Relaxed structures from a DFT study of AlBrI adsorbed on Al-terminated Al3Ti(110)

They can include metastable forms and reference structures, such as a clean host or a free molecule. Learned potentials proposed many of the starting structures, and made any amorphous part.

A slab (Al67BrITi18), relaxed in rev-vdW-DF2 with the first 48 atoms held:
87
Lattice="10.842 0 0 -2.7105 12.9145 0 0 0 25" pbc="T T F"
Al 1.355 2.152 6
Al 4.066 2.152 6
Al 6.776 2.152 6
Al 9.487 2.152 6
Al -1.355 6.457 6
Al 1.355 6.457 6
Al 4.066 6.457 6
Al 6.776 6.457 6
Al -1.355 10.762 6
Al 1.355 10.762 6
Al 4.066 10.762 6
Al 6.776 10.762 6
Al 0 0 7.355
Ti 2.711 0 7.355
Al 5.421 0 7.355
Ti 8.132 0 7.355
Ti 0 4.305 7.355
Al 2.71 4.305 7.355
Ti 5.421 4.305 7.355
Al 8.132 4.305 7.355
Al 0 8.61 7.355
Ti 2.711 8.61 7.355
Al 5.421 8.61 7.355
Ti 8.131 8.61 7.355
Al 1.355 2.152 8.71
Al 4.066 2.152 8.71
Al 6.776 2.152 8.71
Al 9.487 2.152 8.71
Al -1.355 6.457 8.71
Al 1.355 6.457 8.71
Al 4.066 6.457 8.71
Al 6.776 6.457 8.71
Al -1.355 10.762 8.71
Al 1.355 10.762 8.71
Al 4.066 10.762 8.71
Al 6.776 10.762 8.71
Ti 0 0 10.066
Al 2.711 0 10.066
Ti 5.421 0 10.066
Al 8.132 0 10.066
Al 0 4.305 10.066
Ti 2.71 4.305 10.066
Al 5.421 4.305 10.066
Ti 8.132 4.305 10.066
Ti 0 8.61 10.066
Al 2.711 8.61 10.066
Ti 5.421 8.61 10.066
Al 8.131 8.61 10.066
Al 1.355 2.145 11.397
Al 4.07 2.151 11.392
Al 6.781 2.153 11.41
Al 9.486 2.157 11.402
Al -1.355 6.464 11.4
Al 1.356 6.453 11.399
Al 4.062 6.457 11.41
Al 6.773 6.46 11.392
Al -1.355 10.762 11.413
Al 1.356 10.761 11.408
Al 4.066 10.762 11.408
Al 6.775 10.763 11.409
Ti 8.136 0.004 12.784
Ti 0.001 4.305 12.786
Ti 5.421 4.305 12.78
Ti 2.706 8.607 12.783
Ti 8.119 8.61 12.78
Ti 0.013 12.913 12.776
Al 2.725 4.269 12.926
Al 8.118 4.343 12.925
Al 0.011 0.011 12.988
Al -0.01 8.597 12.991
Al 5.41 8.621 12.963
Al 2.722 12.904 12.963
Al 4.103 2.144 14.037
Al 9.461 2.142 14.033
Al 1.385 6.468 14.026
Al 6.736 6.469 14.036
Al 1.417 2.099 14.106
Al 6.782 2.163 14.063
Al 4.059 6.447 14.064
Al 9.422 6.511 14.114
Al -1.355 10.762 14.068
Al 1.349 10.765 14.061
Al 4.066 10.762 14.065
Al 6.782 10.76 14.062
Al -0.008 4.317 15.364
Br 9.539 5.808 16.776
I 1.33 2.764 17.031

A slab (Al67BrITi18), relaxed in rev-vdW-DF2 with the first 48 atoms held:
87
Lattice="10.842 0 0 -2.7105 12.9145 0 0 0 25" pbc="T T F"
Al 1.355 2.152 6
Al 4.066 2.152 6
Al 6.776 2.152 6
Al 9.487 2.152 6
Al -1.355 6.457 6
Al 1.355 6.457 6
Al 4.066 6.457 6
Al 6.776 6.457 6
Al -1.355 10.762 6
Al 1.355 10.762 6
Al 4.066 10.762 6
Al 6.776 10.762 6
Al 0 0 7.355
Ti 2.711 0 7.355
Al 5.421 0 7.355
Ti 8.132 0 7.355
Ti 0 4.305 7.355
Al 2.71 4.305 7.355
Ti 5.421 4.305 7.355
Al 8.132 4.305 7.355
Al 0 8.61 7.355
Ti 2.711 8.61 7.355
Al 5.421 8.61 7.355
Ti 8.131 8.61 7.355
Al 1.355 2.152 8.71
Al 4.066 2.152 8.71
Al 6.776 2.152 8.71
Al 9.487 2.152 8.71
Al -1.355 6.457 8.71
Al 1.355 6.457 8.71
Al 4.066 6.457 8.71
Al 6.776 6.457 8.71
Al -1.355 10.762 8.71
Al 1.355 10.762 8.71
Al 4.066 10.762 8.71
Al 6.776 10.762 8.71
Ti 0 0 10.066
Al 2.711 0 10.066
Ti 5.421 0 10.066
Al 8.132 0 10.066
Al 0 4.305 10.066
Ti 2.71 4.305 10.066
Al 5.421 4.305 10.066
Ti 8.132 4.305 10.066
Ti 0 8.61 10.066
Al 2.711 8.61 10.066
Ti 5.421 8.61 10.066
Al 8.131 8.61 10.066
Al 1.354 2.153 11.408
Al 4.066 2.152 11.413
Al 6.778 2.152 11.408
Al 9.487 2.152 11.408
Al 4.066 6.45 11.397
Al -1.351 6.458 11.41
Al 1.355 6.462 11.401
Al 6.781 6.456 11.391
Al -1.359 10.764 11.391
Al 1.356 10.769 11.401
Al 4.067 10.758 11.399
Al 6.772 10.762 11.41
Ti 2.698 0 12.78
Ti 0.005 4.309 12.784
Ti 5.434 4.304 12.777
Ti 2.712 8.61 12.785
Ti 8.133 8.61 12.78
Ti 5.417 12.912 12.783
Al -0.013 8.649 12.925
Al 5.437 8.573 12.926
Al 10.831 0.011 12.962
Al 2.722 4.317 12.989
Al 8.143 4.295 12.964
Al 2.7 12.901 12.99
Al 1.329 6.448 14.031
Al 6.815 6.449 14.037
Al -1.395 10.774 14.036
Al 4.095 10.771 14.025
Al 1.362 2.15 14.062
Al 4.066 2.153 14.068
Al 6.77 2.155 14.061
Al 9.487 2.153 14.065
Al 4.128 6.406 14.108
Al -1.348 6.468 14.063
Al 1.29 10.816 14.115
Al 6.77 10.752 14.063
Al 2.696 8.622 15.364
Br 1.405 10.121 16.774
I 4.036 7.066 17.028
